Relaxed structures from a DFT study of a Si dangling bond (backed by three Si, a centre of the Pb family) near the interface of SiO2 on Si(001) (model 2)

They can include metastable forms and reference structures, such as a clean host or a free molecule. Learned potentials proposed many of the starting structures, and made any amorphous part.

A periodic cell (H5O84Si167, charge +1), relaxed in HSE06:
256
Lattice="12.1738 0 0 0 12.1738 0 0.0833 -0.0539 29.9199" pbc="T T T"
H 12.096 8.156 0.055
Si 9.036 6.94 0.223
Si 7.033 10.739 0.541
Si 4.089 5.274 0.667
O 7.835 7.944 0.673
Si 0.95 0.413 0.822
O 8.571 5.588 0.98
Si 10.032 3.008 1.109
O 3.902 6.82 1.074
Si 11.139 7.743 1.093
Si 12.168 4.099 1.221
O 2.13 11.509 1.178
Si 10.93 11.628 1.275
Si 5.317 1.908 1.371
O 3.012 9.129 1.889
Si 7.319 8.843 1.96
Si 6.211 0.009 2.267
Si 1.113 2.34 2.287
Si 8.738 4.598 2.267
Si 4.718 3.826 2.428
Si 3.548 7.674 2.42
Si 9.938 1.139 2.49
Si 12.042 6.068 2.467
Si 11.001 9.64 2.474
Si 2.53 10.584 2.464
Si 5.595 8.01 3.516
Si 6.767 4.278 3.592
Si 9.042 9.183 3.631
Si 7.984 0.655 3.704
Si 2.934 2.96 3.688
Si 1.796 6.684 3.689
Si 4.343 11.52 3.651
Si 10.282 5.458 3.844
Si 0.646 10.22 3.823
Si 11.655 1.808 3.886
Si 6.133 6.146 4.921
Si 3.688 1.168 5.014
Si 7.318 2.473 5.027
Si 2.403 4.845 5.031
Si 4.969 9.722 5.027
Si 9.649 7.352 5.057
Si 8.521 10.971 5.054
Si 0.062 12.099 5.131
Si 10.982 3.651 5.166
Si 1.237 8.431 5.166
Si 4.295 5.476 6.311
Si 1.894 0.558 6.435
Si 5.499 1.831 6.38
Si 9.132 3.034 6.447
Si 7.872 6.705 6.42
Si 11.516 7.89 6.434
Si 3.116 9.102 6.399
Si 6.722 10.359 6.427
Si 10.362 11.534 6.422
Si 0.635 4.266 6.479
Si 4.889 3.665 7.728
Si 3.689 7.274 7.741
Si 6.106 0.009 7.755
Si 9.753 1.187 7.771
Si 1.261 2.401 7.775
Si 8.511 4.874 7.775
Si 12.158 6.089 7.811
Si 7.287 8.527 7.783
Si 10.955 9.72 7.792
Si 2.494 10.915 7.781
Si 7.934 0.581 9.117
Si 11.597 1.778 9.121
Si 3.077 3.036 9.12
Si 6.698 4.25 9.131
Si 1.844 6.717 9.117
Si 5.47 7.912 9.135
Si 9.12 9.116 9.129
Si 0.634 10.328 9.121
Si 4.3 11.569 9.127
Si 10.335 5.461 9.152
Si 3.676 1.202 10.493
Si 7.297 2.387 10.465
Si 10.953 3.598 10.46
Si 2.451 4.876 10.452
Si 6.107 6.098 10.477
Si 9.738 7.314 10.489
Si 1.236 8.531 10.508
Si 4.877 9.752 10.49
Si 8.537 10.942 10.491
Si 0.033 12.132 10.509
Si 9.127 2.956 11.806
Si 0.61 4.251 11.779
Si 4.281 5.481 11.812
Si 7.92 6.728 11.847
Si 6.703 10.366 11.835
Si 1.868 0.563 11.871
Si 5.494 1.787 11.863
Si 11.554 7.937 11.85
Si 3.052 9.184 11.864
Si 10.374 11.5 11.865
Si 1.254 2.441 13.126
Si 8.508 4.818 13.08
Si 12.129 6.066 13.12
Si 3.696 7.333 13.132
Si 9.718 1.131 13.199
Si 4.911 3.654 13.164
Si 7.359 8.6 13.208
Si 10.989 9.72 13.316
Si 2.437 10.942 13.342
Si 6.039 12.121 13.256
Si 11.604 1.791 14.434
Si 10.278 5.417 14.448
Si 1.807 6.737 14.362
Si 3.088 3.035 14.48
Si 6.749 4.259 14.512
Si 5.525 7.959 14.496
Si 7.878 0.509 14.583
Si 9.14 9.165 14.69
Si 4.272 11.496 14.741
Si 0.607 10.345 14.757
Si 2.551 4.98 15.665
Si 7.402 2.431 15.832
Si 10.974 3.591 15.761
Si 6.364 6.2 15.789
Si 9.407 7.107 15.842
Si 3.666 1.282 15.941
Si 12.156 0.145 15.999
Si 1.163 8.343 15.956
Si 4.864 9.563 16.103
Si 8.491 10.98 16.144
O 7.877 6.649 16.402
Si 0.618 4.48 16.921
Si 4.233 6.032 16.994
Si 11.487 7.28 17.102
Si 10.107 0.271 17.223
Si 5.563 1.984 17.175
Si 9.35 2.594 17.164
Si 1.794 0.921 17.327
Si 3.213 8.212 17.268
Si 6.746 9.963 17.531
O 12.122 5.846 17.557
O 5.322 3.341 18.035
O 6.002 0.848 18.237
H 2.163 11.969 18.219
Si 1.467 3.012 18.491
O 11.328 8.06 18.506
O 9.116 3.355 18.622
Si 4.279 4.404 18.665
O 2.992 8.492 18.875
O 2.903 3.611 18.995
Si 6.011 11.611 19.007
O 9.93 10.157 19.137
Si 7.282 8.402 19.342
O 8.832 7.856 19.41
Si 10.495 11.651 19.381
O 6.253 7.138 19.49
Si 10.247 8.637 19.529
O 4.527 11.369 19.617
O 0.497 2.955 19.785
O 12.06 11.692 19.846
O 4.885 4.939 20.062
Si 8.903 3.201 20.224
O 7.055 11.7 20.245
O 7.897 1.974 20.503
Si 2.934 8.309 20.484
O 9.64 0.055 20.629
Si 5.381 6.363 20.633
H 7.066 9.224 20.554
O 2.322 0.013 20.797
O 10.322 2.882 20.915
O 1.44 7.89 20.936
Si 8.119 0.459 21.011
O 8.249 4.487 20.967
O 4.069 7.254 20.982
O 10.977 8.654 20.958
Si 3.646 11.257 20.96
Si 11.901 2.761 21.179
O 3.234 9.722 21.186
Si 0.746 12.108 21.165
Si 12.194 7.902 21.711
O 0.177 1.322 21.751
O 11.7 6.372 21.81
O 6.312 5.989 21.914
O 4.536 11.697 22.227
O 0.101 3.851 22.292
Si 7.336 4.78 22.285
O 0.622 10.992 22.299
H 7.942 0.326 22.459
O 6.57 3.416 22.734
Si 11.987 5.282 22.949
O 0.111 8.631 23.164
O 8.234 5.206 23.572
Si 12.208 10.201 23.555
O 4.96 1.561 23.738
O 1.128 5.773 23.726
Si 4.588 -0.002 23.759
O 10.694 10.726 23.806
O 10.795 5.297 24.024
Si 6.095 2.64 24.072
O 3.143 11.902 24.433
Si 9.405 4.787 24.612
O 5.703 11.391 24.616
O 7.314 1.866 24.824
O 9.537 3.177 24.752
O 8.19 10.629 24.818
O 0.958 10.481 24.863
O 3.206 5.209 25.029
O 5.579 6.352 24.964
O 6.305 8.88 25.01
Si 9.712 11.092 25.033
O 5.457 3.736 25.065
O 9.642 0.535 25.222
Si 1.622 5.396 25.196
Si 8.815 1.912 25.435
Si 6.702 10.399 25.372
Si 4.718 5.088 25.486
Si 2.37 10.97 25.489
O 0.943 3.979 25.636
Si 6.014 7.586 25.907
O 3.289 9.706 25.91
O 9.16 5.454 26.075
O 1.25 6.615 26.199
O 10.3 10.2 26.244
O 2.876 2.411 26.537
Si 1.357 2.899 26.772
O 7.328 7.214 26.767
O 0.417 1.556 26.85
O 4.812 7.881 26.945
O 2.119 11.754 26.877
O 8.738 2.202 27.026
O 6.614 10.597 27.003
H 3.599 2.644 27.123
O 4.711 5.132 27.108
Si 8.243 5.995 27.287
Si 3.695 8.973 27.299
O 11.993 8.497 27.505
Si 1.058 7.42 27.586
Si 11.117 9.875 27.581
Si 0.886 0.225 27.679
O 7.277 4.77 27.772
O 2.39 8.278 27.943
O 11.998 11.202 27.887
O 5.357 2.898 28.117
Si 5.739 4.49 28.148
O 1.183 3.675 28.164
O 5.348 0.262 28.367
O 4.391 10 28.357
Si 5.775 10.849 28.386
O 9.291 0.157 28.533
Si 8.848 1.708 28.537
O 9.109 6.55 28.545
O 0.88 6.266 28.729
O 9.996 9.784 28.774
Si 5.803 1.647 29.034
O 1.277 0.731 29.174
O 7.397 1.751 29.268
Si 1.283 4.788 29.302
O 9.789 2.664 29.43
O 5.459 5.098 29.61
Si 9.406 11.089 29.601
O 2.838 4.752 29.816

A periodic cell (H5O84Si167, net moment 1 μB), relaxed in HSE06:
256
Lattice="12.1738 0 0 0 12.1738 0 0.0833 -0.0539 29.9199" pbc="T T T"
H 12.094 8.156 0.067
Si 9.04 6.94 0.233
Si 7.029 10.751 0.555
Si 4.096 5.254 0.684
O 7.834 7.932 0.687
Si 0.96 0.414 0.835
O 8.584 5.577 0.97
Si 10.039 3.007 1.113
O 3.888 6.801 1.093
Si 11.14 7.746 1.11
Si 0.004 4.095 1.235
O 2.099 11.466 1.176
Si 4.938 1.759 1.282
Si 10.93 11.64 1.28
O 2.992 9.107 1.905
Si 7.311 8.848 1.96
Si 6.156 0.051 2.235
Si 1.14 2.342 2.299
Si 8.729 4.589 2.265
Si 4.733 3.76 2.385
Si 3.543 7.659 2.436
Si 9.929 1.144 2.497
Si 12.043 6.065 2.481
Si 10.995 9.649 2.481
Si 2.531 10.573 2.474
Si 5.589 8.008 3.528
Si 6.736 4.27 3.558
Si 9.032 9.19 3.634
Si 4.364 11.497 3.637
Si 7.941 0.655 3.658
Si 2.958 3.003 3.688
Si 1.791 6.678 3.712
Si 10.271 5.457 3.843
Si 0.642 10.223 3.832
Si 11.657 1.814 3.879
Si 6.13 6.129 4.91
Si 3.682 1.165 4.984
Si 7.311 2.474 5.003
Si 4.946 9.715 5.038
Si 8.498 10.99 5.035
Si 2.39 4.84 5.056
Si 9.638 7.353 5.056
Si 0.052 12.105 5.132
Si 10.977 3.652 5.167
Si 1.224 8.431 5.175
Si 4.29 5.479 6.313
Si 1.897 0.562 6.42
Si 5.49 1.829 6.359
Si 9.117 3.031 6.432
Si 7.858 6.704 6.414
Si 11.503 7.889 6.437
Si 3.105 9.092 6.411
Si 6.711 10.359 6.42
Si 10.343 11.538 6.41
Si 0.62 4.271 6.492
Si 6.098 0.012 7.745
Si 4.884 3.66 7.718
Si 3.681 7.269 7.749
Si 9.743 1.191 7.764
Si 1.254 2.397 7.771
Si 8.504 4.872 7.767
Si 12.144 6.09 7.819
Si 7.282 8.529 7.777
Si 10.942 9.727 7.786
Si 2.485 10.919 7.776
Si 7.925 0.582 9.111
Si 11.589 1.776 9.116
Si 3.071 3.036 9.114
Si 6.691 4.248 9.124
Si 1.835 6.714 9.121
Si 5.466 7.915 9.133
Si 9.112 9.118 9.127
Si 0.625 10.331 9.114
Si 4.294 11.57 9.12
Si 10.321 5.46 9.154
Si 3.671 1.202 10.489
Si 7.292 2.387 10.46
Si 10.947 3.597 10.457
Si 2.445 4.872 10.451
Si 6.103 6.097 10.472
Si 9.729 7.315 10.488
Si 1.228 8.534 10.504
Si 4.872 9.755 10.486
Si 8.53 10.945 10.487
Si 12.198 12.132 10.506
Si 9.121 2.956 11.803
Si 0.604 4.248 11.777
Si 4.277 5.481 11.807
Si 7.913 6.728 11.846
Si 11.547 7.938 11.848
Si 6.697 10.368 11.833
Si 1.862 0.563 11.867
Si 5.489 1.788 11.859
Si 3.047 9.186 11.859
Si 10.367 11.5 11.863
Si 1.249 2.439 13.124
Si 8.504 4.818 13.077
Si 12.125 6.066 13.117
Si 3.692 7.334 13.128
Si 9.713 1.131 13.198
Si 4.908 3.655 13.161
Si 7.353 8.602 13.206
Si 10.984 9.721 13.314
Si 2.433 10.943 13.339
Si 6.035 12.123 13.254
Si 11.6 1.791 14.433
Si 10.274 5.417 14.446
Si 1.803 6.737 14.359
Si 3.084 3.036 14.477
Si 6.746 4.259 14.511
Si 5.52 7.96 14.494
Si 7.875 0.51 14.582
Si 9.136 9.165 14.687
Si 4.268 11.497 14.739
Si 0.603 10.345 14.754
Si 2.546 4.98 15.663
Si 7.401 2.432 15.834
Si 10.972 3.592 15.76
Si 6.361 6.2 15.786
Si 9.404 7.108 15.84
Si 3.663 1.284 15.939
Si 12.154 0.146 15.999
Si 1.161 8.343 15.953
Si 4.861 9.564 16.102
Si 8.489 10.98 16.142
O 7.873 6.651 16.404
Si 0.614 4.482 16.92
Si 4.231 6.032 16.99
Si 11.484 7.281 17.099
Si 10.105 0.271 17.224
Si 5.56 1.984 17.173
Si 9.349 2.595 17.165
Si 1.792 0.924 17.325
Si 3.211 8.211 17.266
Si 6.745 9.963 17.529
O 12.118 5.847 17.558
O 5.319 3.34 18.036
O 5.996 0.848 18.238
H 2.162 11.976 18.221
Si 1.466 3.015 18.49
O 11.328 8.062 18.504
O 9.121 3.358 18.624
Si 4.278 4.407 18.662
O 2.993 8.488 18.875
O 2.902 3.615 18.994
Si 6.013 11.611 19.006
O 9.937 10.159 19.145
Si 7.284 8.405 19.342
O 8.834 7.861 19.413
Si 10.498 11.655 19.382
O 6.259 7.138 19.492
Si 10.252 8.638 19.532
O 4.531 11.363 19.62
O 0.501 2.961 19.789
O 12.064 11.7 19.845
O 4.886 4.941 20.059
Si 8.908 3.203 20.226
O 7.061 11.703 20.241
O 7.902 1.976 20.501
Si 2.937 8.306 20.484
O 9.644 0.058 20.632
Si 5.387 6.361 20.635
H 7.067 9.225 20.554
O 2.329 0.014 20.797
O 10.328 2.88 20.916
O 1.444 7.884 20.937
Si 8.122 0.461 21.012
O 8.256 4.489 20.97
O 4.075 7.255 20.983
O 10.984 8.649 20.96
Si 3.651 11.255 20.965
Si 11.907 2.765 21.184
O 3.233 9.72 21.185
Si 0.753 12.11 21.165
Si 12.2 7.901 21.718
O 0.186 1.325 21.753
O 11.706 6.372 21.821
O 6.318 5.984 21.913
O 4.542 11.688 22.23
O 0.105 3.853 22.298
Si 7.346 4.779 22.293
O 0.628 10.991 22.294
H 7.941 0.329 22.458
O 6.587 3.412 22.739
Si 11.995 5.283 22.963
O 0.123 8.635 23.166
O 8.247 5.211 23.573
Si 12.22 10.206 23.559
O 4.982 1.552 23.728
O 1.137 5.775 23.735
Si 4.605 -0.009 23.765
O 10.708 10.731 23.807
O 10.802 5.298 24.034
Si 6.108 2.637 24.079
O 3.158 11.91 24.437
Si 9.411 4.787 24.623
O 5.72 11.377 24.611
O 9.542 3.176 24.748
O 7.325 1.866 24.832
O 8.206 10.62 24.799
O 0.974 10.492 24.859
O 3.22 5.225 25.03
O 5.598 6.341 24.963
O 6.322 8.864 24.983
Si 9.722 11.091 25.037
O 5.457 3.731 25.058
O 9.649 0.534 25.219
Si 1.637 5.402 25.207
Si 8.827 1.912 25.447
Si 6.722 10.38 25.365
Si 4.729 5.085 25.497
Si 2.384 10.979 25.496
O 0.963 3.98 25.637
Si 6.028 7.583 25.9
O 3.299 9.711 25.905
O 9.166 5.455 26.081
O 1.259 6.62 26.207
O 10.31 10.197 26.245
O 2.9 2.458 26.562
Si 1.37 2.911 26.79
O 7.343 7.22 26.762
O 0.44 1.562 26.853
O 4.822 7.886 26.928
O 2.132 11.763 26.881
O 8.766 2.207 27.031
O 6.645 10.552 26.991
O 4.728 5.132 27.112
H 3.603 2.617 27.197
Si 8.249 6 27.298
Si 3.713 8.984 27.298
O 12.006 8.506 27.51
Si 1.072 7.429 27.597
Si 11.124 9.881 27.59
Si 0.898 0.231 27.689
O 7.285 4.779 27.778
O 2.407 8.289 27.94
O 12.008 11.208 27.877
O 5.378 2.9 28.127
O 1.156 3.692 28.171
Si 5.747 4.486 28.166
O 5.436 0.27 28.303
O 4.416 10.015 28.342
Si 5.812 10.855 28.376
O 9.295 0.158 28.533
Si 8.85 1.712 28.549
O 9.118 6.563 28.549
O 0.894 6.277 28.739
O 10.003 9.793 28.779
Si 5.813 1.646 29.07
O 1.284 0.732 29.182
O 7.412 1.772 29.274
Si 1.291 4.795 29.318
O 9.814 2.661 29.43
O 5.463 5.124 29.612
Si 9.401 11.097 29.611
O 2.85 4.751 29.801

A periodic cell (H5O84Si167, charge -1), relaxed in HSE06:
256
Lattice="12.1738 0 0 0 12.1738 0 0.0833 -0.0539 29.9199" pbc="T T T"
H 12.092 8.159 0.08
Si 9.046 6.944 0.249
Si 7.019 10.763 0.578
Si 4.116 5.222 0.698
O 7.835 7.93 0.701
Si 0.969 0.41 0.839
O 8.595 5.571 0.967
Si 10.061 3.008 1.112
O 3.877 6.765 1.126
Si 11.146 7.747 1.129
O 2.027 11.381 1.15
Si 4.518 1.599 1.196
Si 0.031 4.085 1.248
Si 10.929 11.651 1.281
O 2.983 9.078 1.917
Si 7.304 8.854 1.966
Si 6.087 0.144 2.157
Si 1.184 2.327 2.3
Si 4.775 3.637 2.294
Si 8.734 4.579 2.262
Si 9.925 1.15 2.501
Si 12.053 6.059 2.491
Si 3.543 7.638 2.455
Si 10.992 9.66 2.487
Si 2.527 10.555 2.465
Si 6.717 4.246 3.515
Si 5.589 8.005 3.537
Si 7.9 0.659 3.6
Si 9.027 9.192 3.635
Si 4.377 11.497 3.595
Si 2.996 3.023 3.665
Si 1.792 6.672 3.734
Si 10.272 5.455 3.841
Si 0.642 10.222 3.838
Si 11.667 1.821 3.865
Si 6.131 6.106 4.887
Si 3.68 1.161 4.95
Si 7.311 2.469 4.979
Si 4.931 9.723 5.028
Si 8.477 11.009 5.006
Si 2.399 4.827 5.062
Si 9.635 7.351 5.052
Si 0.047 12.112 5.126
Si 10.98 3.649 5.164
Si 1.218 8.432 5.183
Si 5.485 1.823 6.334
Si 4.295 5.479 6.308
Si 1.902 0.565 6.403
Si 9.11 3.027 6.416
Si 7.849 6.696 6.401
Si 11.496 7.886 6.438
Si 3.104 9.09 6.41
Si 6.704 10.36 6.404
Si 10.328 11.541 6.39
Si 0.621 4.269 6.49
Si 6.095 0.013 7.731
Si 4.885 3.653 7.704
Si 3.683 7.267 7.745
Si 9.739 1.191 7.753
Si 1.254 2.392 7.763
Si 8.502 4.867 7.755
Si 12.142 6.086 7.817
Si 7.28 8.528 7.76
Si 10.932 9.733 7.774
Si 2.482 10.923 7.766
Si 7.921 0.582 9.1
Si 11.587 1.773 9.106
Si 3.072 3.034 9.105
Si 6.689 4.244 9.114
Si 10.317 5.457 9.148
Si 1.835 6.711 9.115
Si 5.467 7.917 9.125
Si 9.107 9.117 9.117
Si 0.62 10.333 9.102
Si 4.293 11.572 9.11
Si 10.946 3.594 10.449
Si 2.444 4.87 10.445
Si 3.67 1.202 10.481
Si 7.291 2.386 10.453
Si 6.102 6.096 10.462
Si 9.726 7.314 10.48
Si 1.226 8.535 10.493
Si 4.871 9.757 10.479
Si 8.527 10.944 10.478
Si 12.195 12.131 10.498
Si 9.12 2.954 11.797
Si 0.602 4.246 11.771
Si 4.277 5.48 11.8
Si 7.91 6.727 11.84
Si 11.546 7.937 11.839
Si 6.696 10.369 11.828
Si 1.861 0.562 11.859
Si 5.488 1.787 11.853
Si 3.045 9.186 11.85
Si 10.364 11.499 11.855
Si 1.248 2.438 13.118
Si 8.503 4.817 13.072
Si 12.124 6.066 13.109
Si 3.69 7.334 13.121
Si 9.712 1.129 13.193
Si 4.908 3.655 13.155
Si 7.351 8.601 13.2
Si 10.983 9.72 13.307
Si 2.432 10.942 13.332
Si 6.034 12.123 13.251
Si 11.599 1.789 14.428
Si 10.274 5.417 14.441
Si 1.803 6.736 14.353
Si 3.083 3.035 14.47
Si 6.746 4.257 14.507
Si 5.518 7.96 14.491
Si 7.874 0.511 14.58
Si 9.135 9.164 14.682
Si 0.603 10.344 14.749
Si 4.266 11.495 14.735
Si 2.546 4.979 15.657
Si 7.402 2.433 15.834
Si 10.971 3.591 15.756
Si 6.361 6.2 15.78
Si 9.403 7.107 15.835
Si 3.663 1.284 15.934
Si 1.16 8.341 15.949
Si 12.154 0.145 15.995
Si 4.858 9.562 16.102
Si 8.489 10.979 16.138
O 7.872 6.65 16.402
Si 0.614 4.481 16.914
Si 4.23 6.031 16.986
Si 11.484 7.28 17.094
Si 10.106 0.271 17.222
Si 5.559 1.984 17.171
Si 9.352 2.595 17.166
Si 1.793 0.926 17.321
Si 3.208 8.207 17.267
Si 6.745 9.962 17.527
O 12.118 5.846 17.555
O 5.318 3.339 18.036
O 5.989 0.847 18.239
H 2.164 11.98 18.221
Si 1.466 3.017 18.485
O 11.329 8.058 18.502
O 9.131 3.358 18.628
Si 4.279 4.409 18.659
O 2.983 8.474 18.879
O 2.901 3.617 18.994
Si 6.014 11.609 19.006
O 9.946 10.158 19.145
Si 7.285 8.407 19.342
O 8.836 7.862 19.413
Si 10.503 11.656 19.381
O 6.262 7.139 19.499
Si 10.256 8.636 19.532
O 4.535 11.356 19.623
O 0.501 2.964 19.785
O 12.068 11.705 19.843
O 4.889 4.941 20.057
Si 8.916 3.204 20.23
O 7.065 11.705 20.238
O 7.911 1.976 20.5
Si 2.934 8.297 20.489
O 9.648 0.056 20.631
Si 5.391 6.357 20.64
H 7.071 9.229 20.554
O 2.333 0.01 20.798
O 10.336 2.884 20.924
Si 8.126 0.461 21.012
O 8.263 4.489 20.973
O 4.077 7.25 20.986
O 1.443 7.878 20.953
O 10.986 8.644 20.959
Si 3.654 11.248 20.968
Si 11.916 2.771 21.186
O 3.231 9.714 21.183
Si 0.756 12.111 21.166
Si 12.197 7.901 21.733
O 0.196 1.33 21.751
O 11.701 6.374 21.844
O 6.324 5.977 21.916
O 4.545 11.677 22.232
O 0.124 3.861 22.294
Si 7.354 4.773 22.301
O 0.623 10.992 22.291
H 7.944 0.327 22.458
O 6.595 3.404 22.736
Si 12.003 5.281 22.981
O 0.111 8.647 23.174
O 8.257 5.2 23.579
Si 12.218 10.22 23.568
O 4.987 1.547 23.712
O 1.141 5.784 23.75
Si 4.611 -0.014 23.767
O 10.713 10.761 23.82
O 10.807 5.269 24.044
Si 6.108 2.633 24.079
O 3.161 11.917 24.436
Si 9.411 4.782 24.648
O 5.724 11.371 24.61
O 7.321 1.859 24.831
O 9.529 3.175 24.801
O 8.209 10.62 24.781
O 0.982 10.501 24.857
O 5.448 3.731 25.041
O 3.235 5.258 25.038
O 5.622 6.335 24.98
O 6.329 8.859 24.972
Si 9.719 11.095 25.055
Si 1.652 5.417 25.224
O 9.636 0.535 25.262
Si 6.73 10.373 25.364
Si 8.802 1.909 25.494
Si 4.741 5.085 25.515
Si 2.391 10.987 25.502
O 0.991 3.986 25.638
Si 6.039 7.588 25.909
O 3.306 9.718 25.9
O 9.174 5.483 26.087
O 1.264 6.634 26.221
O 10.302 10.178 26.245
O 2.925 2.503 26.598
O 0.461 1.574 26.847
Si 1.385 2.928 26.809
O 7.355 7.242 26.774
O 4.827 7.897 26.927
O 2.137 11.771 26.882
O 6.666 10.532 26.985
O 8.7 2.2 27.07
O 4.748 5.117 27.122
H 3.611 2.596 27.266
Si 8.257 6.018 27.315
Si 3.729 9.006 27.302
O 12.015 8.52 27.523
Si 1.085 7.445 27.615
Si 11.119 9.888 27.599
Si 0.9 0.241 27.691
O 7.299 4.794 27.781
O 11.998 11.225 27.85
O 2.419 8.313 27.942
O 5.417 2.901 28.176
O 1.125 3.715 28.175
Si 5.767 4.481 28.192
O 5.556 0.294 28.298
O 4.434 10.052 28.323
Si 5.85 10.874 28.38
O 9.253 0.166 28.558
Si 8.813 1.724 28.601
O 9.131 6.582 28.559
O 0.915 6.294 28.754
O 10.002 9.808 28.786
O 1.277 0.732 29.182
Si 5.805 1.655 29.184
Si 1.31 4.806 29.332
O 7.418 1.828 29.391
O 9.84 2.662 29.427
O 5.482 5.168 29.613
Si 9.382 11.102 29.632
O 2.875 4.75 29.773
